Relaxed structures from a DFT study of F on O's site next to Mg on Al's site in Al2O3 (R-3c)

They can include metastable forms and reference structures, such as a clean host or a free molecule. Learned potentials proposed many of the starting structures, and made any amorphous part.

A periodic cell (Al75FMgO113, charge +1, net moment 1 μB), relaxed in HSE06:
190
Lattice="4.7529 10.9763 -4.3267 7.1293 -9.6043 -4.3267 -11.8822 -1.372 -4.3267" pbc="T T T"
O -0.739 -1.48 -11.899
O 1.646 0.113 -11.9
O -0.904 1.381 -11.884
Al 0.004 -0.003 -11.054
Al -0.008 -2.739 -10.58
Al 2.374 1.378 -10.579
Al -2.381 1.406 -10.542
O 3.104 -2.822 -9.761
O -1.473 0.004 -9.754
O -1.68 -5.376 -9.744
O -3.836 -4.109 -9.735
O 0.924 -4.115 -9.728
O -1.649 -2.859 -9.728
O -4.023 -1.251 -9.747
O 0.72 -1.256 -9.737
O 5.474 -1.263 -9.735
O 3.296 0.011 -9.738
O -4.029 1.263 -9.733
O 0.725 1.26 -9.736
O 5.482 1.254 -9.734
O -1.646 2.866 -9.725
O 3.105 2.865 -9.74
O -3.833 4.117 -9.73
O 0.916 4.112 -9.734
O -1.649 5.378 -9.736
Al -0.075 -5.468 -8.952
Al -4.757 -5.483 -8.898
Al -2.38 -1.368 -8.895
Al 7.12 -1.381 -8.893
Al 2.371 -1.335 -8.897
Al 0.001 2.744 -8.889
Al 4.751 2.746 -8.89
Al -4.757 2.75 -8.888
Al -2.38 6.861 -8.902
Al 2.45 -4.011 -8.501
Al -4.724 -8.212 -8.414
Al -2.391 -4.105 -8.408
Al -4.754 0.006 -8.403
Al -0.003 0.003 -8.411
Al 4.755 0.001 -8.414
Al 9.508 -0.027 -8.442
Al -2.373 4.118 -8.409
Al 2.363 4.114 -8.396
Al -4.756 8.236 -8.42
O -0.929 -9.608 -7.574
O -3.09 -8.336 -7.573
O -5.475 -6.746 -7.571
O -3.288 -5.488 -7.57
F 1.496 -5.369 -7.622
O -0.708 -4.251 -7.572
O -5.475 -4.228 -7.575
O 4.013 -4.227 -7.571
O -3.105 -2.629 -7.57
O 1.654 -2.634 -7.587
O 6.401 -2.629 -7.572
O -5.673 -1.371 -7.579
O -0.921 -1.375 -7.578
O 3.83 -1.373 -7.576
O 8.583 -1.369 -7.574
O -3.104 -0.109 -7.572
O 1.648 -0.111 -7.576
O 6.4 -0.108 -7.573
O -5.483 1.491 -7.562
O -0.73 1.479 -7.578
O 4.028 1.488 -7.573
O 8.747 1.488 -7.613
O -3.301 2.749 -7.566
O 1.454 2.738 -7.571
O 6.217 2.756 -7.576
O -5.486 4.006 -7.566
O -0.726 4.002 -7.571
O 4.014 4.007 -7.558
O 8.791 4.001 -7.556
O -7.86 5.601 -7.563
O -3.107 5.598 -7.574
O 1.642 5.601 -7.562
O -0.925 6.849 -7.574
O -5.682 6.865 -7.574
O -3.109 8.116 -7.579
O -0.669 -6.715 -7.548
Mg 2.365 -6.872 -6.784
Al -4.757 5.49 -6.767
Al -2.383 -6.863 -6.724
Al -7.125 -6.846 -6.727
Al -4.757 -2.742 -6.733
Al 0.006 -2.745 -6.74
Al 4.757 -2.746 -6.726
Al 9.494 -2.741 -6.735
Al -7.132 1.366 -6.731
Al -2.374 1.374 -6.728
Al 2.379 1.37 -6.729
Al 7.101 1.374 -6.716
Al -0.005 5.481 -6.725
Al 4.744 5.492 -6.718
Al -2.396 9.592 -6.736
Al 2.34 -9.694 -6.307
Al -7.133 -1.376 -6.258
Al 2.384 -1.374 -6.251
Al 7.125 -1.368 -6.252
Al -9.516 2.736 -6.262
Al 0.005 2.74 -6.251
Al -2.364 6.859 -6.262
Al -4.753 -5.488 -6.248
Al 4.75 -5.501 -6.246
Al -2.375 -1.374 -6.249
Al -4.746 2.75 -6.244
Al 4.74 2.753 -6.244
Al 2.369 6.854 -6.245
Al 7.127 6.863 -6.242
Al -0.085 -5.5 -6.145
O 5.688 -6.865 -5.401
O 0.898 -6.839 -5.366
O -1.694 -5.597 -5.385
O 3.136 -5.618 -5.351
O 7.86 -5.597 -5.405
O -8.782 -4.004 -5.409
O -4.029 -4.004 -5.408
O 0.743 -4.032 -5.43
O 5.479 -4.006 -5.411
O -1.449 -2.757 -5.416
O -6.21 -2.747 -5.418
O 3.299 -2.747 -5.411
O -8.778 -1.483 -5.413
O -4.024 -1.484 -5.409
O 0.731 -1.498 -5.418
O 5.48 -1.482 -5.41
O -6.408 0.113 -5.429
O -1.647 0.105 -5.406
O 3.106 0.111 -5.414
O -8.576 1.387 -5.397
O -3.829 1.376 -5.403
O 0.924 1.366 -5.412
O 5.671 1.38 -5.408
O -1.637 2.625 -5.422
O 3.1 2.632 -5.405
O -6.383 2.661 -5.364
O -4.026 4.242 -5.39
O 0.728 4.225 -5.409
O 5.478 4.229 -5.404
O -1.46 5.486 -5.406
O 3.296 5.49 -5.402
O 0.724 6.746 -5.406
O 5.477 6.75 -5.4
O 3.107 8.338 -5.413
O 0.923 9.58 -5.422
O 3.156 -8.289 -5.246
Al 2.393 -4.115 -4.558
Al -9.499 -0.003 -4.571
Al -4.762 -0.003 -4.586
Al 0.006 -0.007 -4.572
Al 4.751 0.001 -4.57
Al -2.352 4.096 -4.556
Al 2.372 4.115 -4.569
Al 4.756 8.233 -4.57
Al 4.871 -8.234 -4.519
Al -2.394 -4.102 -4.549
Al 2.367 -6.811 -4.054
Al -4.758 -2.761 -4.094
Al 0.002 -2.747 -4.088
Al 4.757 -2.742 -4.085
Al -7.123 1.358 -4.078
Al -2.361 1.366 -4.085
Al 2.376 1.369 -4.089
Al 0.003 5.491 -4.085
Al 4.746 5.49 -4.083
O 1.648 -2.857 -3.252
O -5.493 -1.31 -3.252
O -0.723 -1.266 -3.251
O 1.461 -0.007 -3.251
O -5.503 1.151 -3.257
O 1.643 -5.359 -3.223
O -0.921 -4.119 -3.25
O 3.835 -4.106 -3.234
O -3.104 -2.858 -3.249
O 4.027 -1.26 -3.249
O -3.296 -0.002 -3.229
O -0.712 1.25 -3.245
O 4.022 1.26 -3.249
O -3.008 2.849 -3.247
O 1.653 2.854 -3.243
O -0.899 4.131 -3.238
O 3.836 4.118 -3.234
O 1.651 5.377 -3.248
Al -2.365 -1.378 -2.414
Al 2.38 -1.376 -2.41
Al 0.002 2.742 -2.411
Al 0.016 -0.002 -1.93
O 0.924 -1.374 -1.084
O -1.627 -0.121 -1.073
O 0.736 1.486 -1.08

A periodic cell (Al75FMgO113), relaxed in HSE06:
190
Lattice="4.7529 10.9763 -4.3267 7.1293 -9.6043 -4.3267 -11.8822 -1.372 -4.3267" pbc="T T T"
O -0.726 -1.488 -11.895
O 1.646 0.111 -11.901
O -0.917 1.371 -11.896
Al -0.001 0.002 -11.059
Al -0.002 -2.738 -10.58
Al -2.379 1.371 -10.575
Al 2.376 1.374 -10.582
O 3.106 -2.824 -9.76
O -1.679 -5.377 -9.746
O -3.835 -4.112 -9.733
O 0.924 -4.117 -9.725
O -1.646 -2.862 -9.726
O -4.026 -1.262 -9.728
O 0.729 -1.26 -9.736
O 5.478 -1.261 -9.732
O -1.452 -0.002 -9.731
O 3.297 0.01 -9.739
O -4.027 1.259 -9.726
O 0.73 1.259 -9.738
O 5.473 1.258 -9.73
O -1.651 2.854 -9.733
O 3.099 2.865 -9.742
O -3.833 4.116 -9.728
O 0.911 4.111 -9.737
O -1.65 5.375 -9.735
Al -4.759 -5.49 -8.899
Al -0.072 -5.473 -8.95
Al -2.378 -1.369 -8.892
Al 7.128 -1.368 -8.894
Al 2.375 -1.336 -8.896
Al -4.754 2.743 -8.893
Al -0.006 2.739 -8.898
Al 4.75 2.751 -8.888
Al -2.379 6.86 -8.902
Al 2.45 -4.021 -8.496
Al -4.758 -8.234 -8.419
Al -2.392 -4.108 -8.409
Al -4.754 0.001 -8.411
Al -0.006 -0.001 -8.415
Al 4.758 0.007 -8.415
Al 9.505 0.001 -8.411
Al -2.374 4.114 -8.417
Al 2.361 4.114 -8.401
Al -4.752 8.236 -8.418
O -0.933 -9.607 -7.575
O -3.102 -8.34 -7.578
O -5.48 -6.747 -7.573
O -0.682 -6.716 -7.559
O -3.292 -5.489 -7.571
F 1.504 -5.392 -7.622
O -0.706 -4.253 -7.573
O -5.477 -4.228 -7.573
O 4.021 -4.211 -7.58
O -3.103 -2.634 -7.565
O 1.656 -2.637 -7.584
O 6.404 -2.624 -7.572
O -5.675 -1.373 -7.574
O -0.919 -1.38 -7.573
O 3.831 -1.368 -7.575
O 8.586 -1.371 -7.569
O -3.102 -0.113 -7.569
O 1.646 -0.113 -7.574
O 6.403 -0.107 -7.57
O -5.482 1.489 -7.564
O -0.727 1.478 -7.579
O 4.02 1.484 -7.572
O -3.299 2.748 -7.567
O 1.453 2.738 -7.573
O 6.198 2.751 -7.561
O -5.485 4.004 -7.569
O -0.725 4.003 -7.577
O 4.005 4.006 -7.557
O 8.78 4.001 -7.559
O -7.856 5.597 -7.562
O -3.104 5.6 -7.576
O 1.641 5.602 -7.564
O -5.675 6.86 -7.574
O -0.923 6.853 -7.574
O -3.104 8.122 -7.577
O 8.791 1.47 -7.544
Al -4.752 5.486 -6.766
Al -7.133 -6.863 -6.734
Al -2.39 -6.868 -6.731
Mg 2.417 -6.916 -6.744
Al -4.757 -2.742 -6.727
Al 0.006 -2.748 -6.735
Al 4.758 -2.742 -6.725
Al 9.497 -2.74 -6.736
Al -7.13 1.365 -6.731
Al -2.373 1.374 -6.728
Al 2.378 1.37 -6.729
Al 7.129 1.38 -6.732
Al -0.004 5.483 -6.727
Al 4.756 5.485 -6.73
Al -2.371 9.608 -6.734
Al -4.759 -5.489 -6.25
Al -7.133 -1.375 -6.256
Al -9.519 2.734 -6.263
Al 0.007 2.74 -6.258
Al -2.363 6.867 -6.262
Al 7.128 6.856 -6.25
Al 2.374 -9.598 -6.244
Al -0.084 -5.503 -6.151
Al 4.741 -5.5 -6.249
Al -2.377 -1.372 -6.246
Al 2.383 -1.373 -6.249
Al 7.127 -1.365 -6.249
Al -4.745 2.747 -6.245
Al 4.753 2.745 -6.249
Al 2.375 6.859 -6.243
O 5.68 -6.866 -5.405
O 0.869 -6.829 -5.369
O -1.7 -5.595 -5.39
O 3.134 -5.57 -5.364
O 7.858 -5.6 -5.407
O -8.783 -4.004 -5.408
O -4.033 -4.005 -5.406
O 0.734 -4.025 -5.431
O 5.481 -4.001 -5.412
O -1.453 -2.756 -5.412
O -6.213 -2.747 -5.415
O 3.298 -2.739 -5.406
O -8.78 -1.483 -5.412
O -4.027 -1.485 -5.407
O 0.73 -1.495 -5.415
O 5.48 -1.481 -5.409
O -6.41 0.11 -5.432
O -1.644 0.107 -5.41
O 3.105 0.111 -5.412
O -8.58 1.385 -5.401
O -3.829 1.375 -5.406
O 0.925 1.366 -5.412
O 5.673 1.374 -5.405
O -1.63 2.628 -5.434
O 3.103 2.631 -5.406
O -6.389 2.662 -5.377
O -4.024 4.246 -5.401
O 0.732 4.227 -5.415
O 5.477 4.229 -5.401
O -1.456 5.489 -5.412
O 3.297 5.49 -5.403
O 5.479 6.749 -5.405
O 0.726 6.75 -5.405
O 3.105 8.339 -5.406
O 0.924 9.597 -5.407
O 3.11 -8.18 -5.335
Al 4.75 -8.241 -4.557
Al 2.39 -4.122 -4.56
Al -9.505 0 -4.571
Al -4.765 -0.003 -4.558
Al 0.003 -0.005 -4.568
Al 4.753 0.001 -4.569
Al -2.347 4.098 -4.561
Al 2.375 4.115 -4.572
Al 4.752 8.233 -4.57
Al -2.397 -4.103 -4.548
Al 2.381 -6.859 -4.117
Al -4.759 -2.749 -4.085
Al -0.002 -2.746 -4.086
Al 4.754 -2.744 -4.085
Al -7.123 1.359 -4.081
Al -2.366 1.373 -4.085
Al 2.375 1.37 -4.089
Al 0.006 5.498 -4.087
Al 4.749 5.487 -4.089
O 1.645 -2.858 -3.251
O 1.459 -0.007 -3.25
O -5.518 1.161 -3.277
O -2.994 2.88 -3.284
O 1.654 5.379 -3.25
O 1.65 -5.374 -3.235
O -0.92 -4.121 -3.25
O 3.836 -4.102 -3.226
O -3.103 -2.857 -3.244
O -5.48 -1.296 -3.24
O -0.728 -1.266 -3.247
O 4.024 -1.26 -3.247
O -3.291 0.001 -3.242
O -0.713 1.253 -3.249
O 4.02 1.26 -3.25
O 1.65 2.855 -3.246
O -0.889 4.141 -3.242
O 3.835 4.116 -3.237
Al -2.379 -1.368 -2.4
Al 2.375 -1.376 -2.407
Al -0.008 2.747 -2.408
Al 0.002 0.001 -1.924
O 0.921 -1.373 -1.084
O -1.641 -0.118 -1.076
O 0.733 1.484 -1.085

A periodic cell (Al75FMgO113, charge -2), relaxed in HSE06:
190
Lattice="4.7529 10.9763 -4.3267 7.1293 -9.6043 -4.3267 -11.8822 -1.372 -4.3267" pbc="T T T"
O -0.725 -1.482 -11.901
O 1.646 0.1 -11.901
O -0.91 1.358 -11.893
Al 0.003 0.001 -11.055
Al -0.006 -2.726 -10.593
Al -2.375 1.366 -10.566
Al 2.377 1.365 -10.575
O 0.913 -4.071 -9.805
O -1.62 -5.371 -9.722
O -3.821 -4.118 -9.733
O -1.649 -2.845 -9.739
O 3.104 -2.847 -9.744
O -4.026 -1.264 -9.73
O 5.481 -1.264 -9.73
O 0.723 -1.244 -9.746
O -1.455 0 -9.724
O 3.295 -0.005 -9.735
O -4.027 1.249 -9.724
O 0.727 1.262 -9.732
O 5.469 1.262 -9.733
O 3.087 2.846 -9.716
O -1.644 2.851 -9.719
O -3.832 4.114 -9.729
O 0.905 4.112 -9.735
O -1.645 5.371 -9.723
Al -4.748 -5.49 -8.893
Al 0.096 -5.506 -8.867
Al -2.377 -1.374 -8.885
Al 2.372 -1.379 -8.897
Al 7.134 -1.365 -8.896
Al -4.752 2.741 -8.891
Al -0.004 2.742 -8.888
Al 4.759 2.772 -8.902
Al -2.382 6.853 -8.892
Al -4.759 -8.244 -8.415
Al -2.368 -4.124 -8.409
Al 2.331 -4.15 -8.38
Al -4.754 -0.004 -8.418
Al 0 0.001 -8.41
Al 4.751 0.009 -8.417
Al 9.507 -0.001 -8.414
Al -2.378 4.114 -8.414
Al 2.374 4.121 -8.412
Al -4.749 8.229 -8.422
O -0.94 -9.625 -7.575
O -3.128 -8.366 -7.561
O -5.488 -6.755 -7.571
O -0.821 -6.81 -7.567
O -3.316 -5.489 -7.568
O -5.483 -4.227 -7.572
O 4.149 -4.183 -7.647
O -3.117 -2.627 -7.576
O 1.613 -2.567 -7.6
O 6.43 -2.617 -7.574
O -5.676 -1.381 -7.584
O -0.933 -1.357 -7.564
O 3.835 -1.362 -7.57
O 8.596 -1.372 -7.568
O -3.11 -0.106 -7.564
O 1.649 -0.087 -7.576
O 6.405 -0.106 -7.575
O -5.477 1.473 -7.586
O -0.726 1.483 -7.57
O 4.025 1.487 -7.57
O -3.298 2.742 -7.571
O 1.453 2.749 -7.568
O 6.204 2.747 -7.565
O -5.479 4.002 -7.575
O -0.725 4.005 -7.571
O 4.01 4.006 -7.555
O -7.861 5.605 -7.589
O -3.106 5.6 -7.572
O 1.64 5.6 -7.57
O -5.672 6.87 -7.596
O -0.922 6.855 -7.574
O -3.102 8.119 -7.574
O -0.784 -4.181 -7.52
O 8.793 1.454 -7.543
O 8.796 3.951 -7.505
Mg 2.284 -6.756 -6.896
Al -7.144 -6.87 -6.739
Al -2.414 -6.877 -6.724
F 2.139 -4.752 -6.72
Al -4.757 -2.746 -6.733
Al -0.021 -2.728 -6.701
Al 4.772 -2.746 -6.745
Al 9.521 -2.745 -6.721
Al -7.125 1.351 -6.739
Al -2.376 1.381 -6.719
Al 2.38 1.378 -6.732
Al 7.133 1.377 -6.737
Al -4.761 5.5 -6.72
Al 0 5.489 -6.727
Al 4.763 5.488 -6.737
Al -2.367 9.603 -6.733
Al 2.374 -9.556 -6.25
Al -4.766 -5.487 -6.252
Al -0.043 -5.489 -6.281
Al -7.136 -1.388 -6.262
Al 2.371 -1.373 -6.261
Al 7.139 -1.373 -6.252
Al 4.758 2.745 -6.259
Al 7.135 6.861 -6.282
Al 4.764 -5.513 -6.232
Al -2.395 -1.357 -6.243
Al -4.76 2.746 -6.24
Al -9.482 2.75 -6.233
Al 0.006 2.75 -6.249
Al -2.378 6.856 -6.245
Al 2.381 6.859 -6.247
O -6.427 2.575 -5.466
O 5.717 -6.885 -5.403
O 0.883 -6.81 -5.369
O -1.683 -5.602 -5.401
O 7.88 -5.602 -5.395
O -8.782 -4.002 -5.404
O -4.032 -4.004 -5.408
O 5.505 -3.994 -5.412
O -6.216 -2.758 -5.419
O -1.497 -2.704 -5.382
O 3.3 -2.744 -5.413
O -8.782 -1.492 -5.416
O -4.043 -1.481 -5.411
O 0.722 -1.463 -5.407
O 5.486 -1.483 -5.416
O -6.417 0.075 -5.437
O -1.653 0.123 -5.405
O 3.102 0.109 -5.414
O -8.597 1.349 -5.417
O -3.835 1.377 -5.402
O 0.924 1.377 -5.407
O 5.672 1.367 -5.414
O -1.633 2.639 -5.425
O 3.108 2.629 -5.41
O -4.012 4.232 -5.42
O 0.747 4.23 -5.411
O 5.481 4.225 -5.407
O -1.425 5.489 -5.428
O 3.3 5.485 -5.403
O 5.484 6.747 -5.413
O 0.739 6.753 -5.404
O 3.105 8.346 -5.407
O 0.92 9.605 -5.411
O 3.116 -8.175 -5.345
O 0.607 -3.967 -5.316
O 3.336 -5.644 -5.136
Al 4.746 -8.238 -4.557
Al 2.368 -4.169 -4.649
Al -2.381 -4.107 -4.565
Al -9.508 -0.011 -4.565
Al -4.783 -0.004 -4.558
Al -0.006 0.007 -4.565
Al 4.753 -0.007 -4.576
Al -2.352 4.129 -4.553
Al 2.387 4.112 -4.559
Al 4.759 8.23 -4.575
Al 2.412 -6.875 -4.134
Al -4.758 -2.751 -4.087
Al 4.744 -2.759 -4.09
Al -0.009 -2.742 -4.06
Al -7.147 1.367 -4.085
Al -2.38 1.394 -4.072
Al 2.377 1.368 -4.092
Al 0.02 5.494 -4.081
Al 4.757 5.488 -4.089
O 4.023 -1.261 -3.254
O -5.533 1.149 -3.283
O 4.022 1.251 -3.261
O -3.002 2.898 -3.267
O 3.835 4.11 -3.252
O 1.652 -5.377 -3.24
O -0.944 -4.112 -3.218
O 3.848 -4.079 -3.188
O -3.113 -2.856 -3.24
O 1.647 -2.847 -3.241
O -5.481 -1.303 -3.241
O -0.734 -1.255 -3.236
O -3.294 0.005 -3.246
O 1.458 -0.002 -3.249
O -0.714 1.257 -3.248
O 1.663 2.852 -3.246
O -0.851 4.124 -3.238
O 1.668 5.38 -3.238
Al -2.392 -1.365 -2.4
Al 2.373 -1.379 -2.41
Al 0.019 2.744 -2.402
Al -0.003 0 -1.925
O 0.917 -1.37 -1.089
O -1.643 -0.116 -1.075
O 0.741 1.471 -1.086

A periodic cell (Al75FMgO113, charge +1, net moment 1 μB), relaxed in DD-r2SCAN (32.2% exact exchange):
190
Lattice="4.7188 10.8976 -4.2966 7.0782 -9.5354 -4.2966 -11.797 -1.3622 -4.2966" pbc="T T T"
O -0.726 -1.473 -11.809
O 1.637 0.11 -11.815
O -0.886 1.372 -11.791
Al 0.011 -0.006 -10.968
Al -0.005 -2.72 -10.504
Al -2.361 1.371 -10.467
Al 2.358 1.369 -10.505
O -1.668 -5.341 -9.675
O -3.81 -4.082 -9.665
O 0.917 -4.087 -9.659
O -1.636 -2.841 -9.657
O 3.084 -2.804 -9.691
O 0.722 -1.251 -9.666
O 5.437 -1.255 -9.668
O -3.993 -1.247 -9.67
O -1.447 0 -9.665
O 3.275 0.012 -9.669
O 5.449 1.246 -9.674
O -3.998 1.254 -9.662
O 0.727 1.251 -9.664
O -1.637 2.837 -9.66
O 3.087 2.844 -9.672
O -3.808 4.086 -9.665
O 0.91 4.081 -9.666
O -1.637 5.336 -9.667
Al -0.074 -5.431 -8.888
Al -4.725 -5.446 -8.834
Al -2.36 -1.361 -8.828
Al 7.072 -1.371 -8.827
Al 2.358 -1.326 -8.833
Al -4.721 2.727 -8.826
Al 0 2.722 -8.827
Al 4.725 2.727 -8.835
Al -2.364 6.808 -8.839
Al -4.693 -8.156 -8.353
Al 2.429 -3.984 -8.44
Al -4.718 0.003 -8.351
Al 4.728 0 -8.355
Al 9.438 -0.016 -8.358
Al -2.356 4.084 -8.352
Al -4.723 8.174 -8.361
Al -2.375 -4.078 -8.349
Al -0.003 0.001 -8.349
Al 2.35 4.083 -8.338
F 1.478 -5.327 -7.569
O 6.21 2.733 -7.565
O -0.922 -9.541 -7.523
O -3.068 -8.276 -7.519
O -5.438 -6.7 -7.517
O -0.665 -6.668 -7.497
O -3.264 -5.451 -7.516
O -5.437 -4.199 -7.521
O -0.704 -4.22 -7.517
O 3.982 -4.198 -7.515
O -3.082 -2.614 -7.514
O 1.643 -2.616 -7.531
O 6.354 -2.612 -7.517
O -5.632 -1.361 -7.528
O -0.912 -1.367 -7.519
O 3.806 -1.362 -7.524
O 8.522 -1.362 -7.517
O -3.081 -0.11 -7.517
O 1.639 -0.109 -7.521
O 6.36 -0.106 -7.52
O -5.444 1.478 -7.512
O -0.723 1.468 -7.52
O 4.01 1.481 -7.522
O 8.723 1.475 -7.526
O -3.276 2.728 -7.512
O 1.448 2.719 -7.517
O -5.447 3.975 -7.514
O -0.721 3.971 -7.518
O 3.996 3.976 -7.506
O 8.719 3.97 -7.516
O -7.804 5.558 -7.507
O -3.085 5.554 -7.52
O 1.632 5.558 -7.507
O -5.638 6.812 -7.519
O -0.918 6.797 -7.521
O -3.089 8.054 -7.526
Al -7.076 -6.805 -6.68
Al -2.366 -6.814 -6.677
Mg 2.327 -6.817 -6.74
Al -4.724 -2.723 -6.686
Al 0.007 -2.724 -6.688
Al 4.723 -2.727 -6.677
Al 9.426 -2.724 -6.685
Al -7.082 1.354 -6.687
Al -2.357 1.363 -6.679
Al 2.365 1.362 -6.682
Al 7.08 1.364 -6.679
Al -4.722 5.449 -6.717
Al -0.004 5.439 -6.676
Al 4.706 5.456 -6.666
Al -2.386 9.518 -6.69
Al -4.72 -5.451 -6.204
Al 4.708 -5.466 -6.196
Al -7.084 -1.369 -6.219
Al -2.358 -1.366 -6.204
Al 2.366 -1.359 -6.208
Al 7.075 -1.358 -6.205
Al -9.451 2.714 -6.218
Al -4.713 2.729 -6.203
Al 0.004 2.719 -6.206
Al 4.709 2.73 -6.203
Al -2.346 6.807 -6.218
Al 2.35 6.806 -6.198
Al 7.075 6.817 -6.196
Al -0.088 -5.452 -6.108
O 5.634 -6.828 -5.355
O 7.798 -5.56 -5.367
O -8.719 -3.976 -5.37
O -4 -3.978 -5.368
O 0.735 -3.997 -5.391
O 5.438 -3.979 -5.37
O -6.168 -2.731 -5.382
O -1.441 -2.737 -5.373
O 3.275 -2.72 -5.373
O -8.715 -1.473 -5.375
O -3.997 -1.475 -5.372
O 0.726 -1.483 -5.377
O 5.442 -1.47 -5.372
O -6.365 0.109 -5.397
O -1.637 0.103 -5.365
O 3.086 0.112 -5.378
O -8.517 1.375 -5.36
O -3.804 1.365 -5.367
O 0.917 1.356 -5.372
O 5.636 1.372 -5.381
O -1.628 2.606 -5.379
O 3.08 2.615 -5.369
O 0.722 4.192 -5.369
O 5.443 4.195 -5.372
O -1.451 5.443 -5.365
O 3.271 5.449 -5.363
O 0.718 6.697 -5.366
O 5.437 6.703 -5.359
O 3.081 8.278 -5.368
O 0.911 9.519 -5.378
O 3.136 -8.22 -5.284
O 0.888 -6.779 -5.331
O -1.681 -5.556 -5.346
O 3.102 -5.562 -5.313
O -6.339 2.641 -5.33
O -3.999 4.207 -5.349
Al -4.732 -0.003 -4.567
Al 4.834 -8.194 -4.454
Al -2.378 -4.074 -4.513
Al 2.374 -4.068 -4.527
Al -9.433 -0.005 -4.538
Al 0.005 -0.005 -4.537
Al 4.72 0.004 -4.541
Al -2.339 4.065 -4.518
Al 2.354 4.085 -4.535
Al 4.718 8.175 -4.533
Al -4.725 -2.747 -4.069
Al -0.002 -2.724 -4.057
Al 4.724 -2.722 -4.056
Al -7.076 1.347 -4.055
Al -2.348 1.354 -4.056
Al 2.358 1.359 -4.061
Al 0 5.449 -4.055
Al 4.712 5.45 -4.053
Al 2.343 -6.72 -4.026
O 1.623 -5.306 -3.195
O -0.916 -4.088 -3.223
O 3.806 -4.076 -3.21
O -3.085 -2.837 -3.222
O 1.634 -2.83 -3.229
O -5.463 -1.308 -3.237
O -0.722 -1.257 -3.223
O 3.996 -1.251 -3.227
O -3.276 -0.007 -3.205
O 1.45 -0.006 -3.226
O -5.469 1.139 -3.245
O -0.711 1.241 -3.22
O 3.993 1.252 -3.231
O -2.998 2.821 -3.214
O 1.638 2.832 -3.219
O -0.898 4.097 -3.211
O 3.808 4.087 -3.213
O 1.637 5.337 -3.224
Al -2.349 -1.37 -2.383
Al 2.361 -1.363 -2.391
Al -0.003 2.72 -2.389
Al -4.766 -0.111 -1.997
Al 0.012 -0.002 -1.914
O 0.915 -1.365 -1.074
O -1.617 -0.119 -1.06
O 0.728 1.474 -1.07
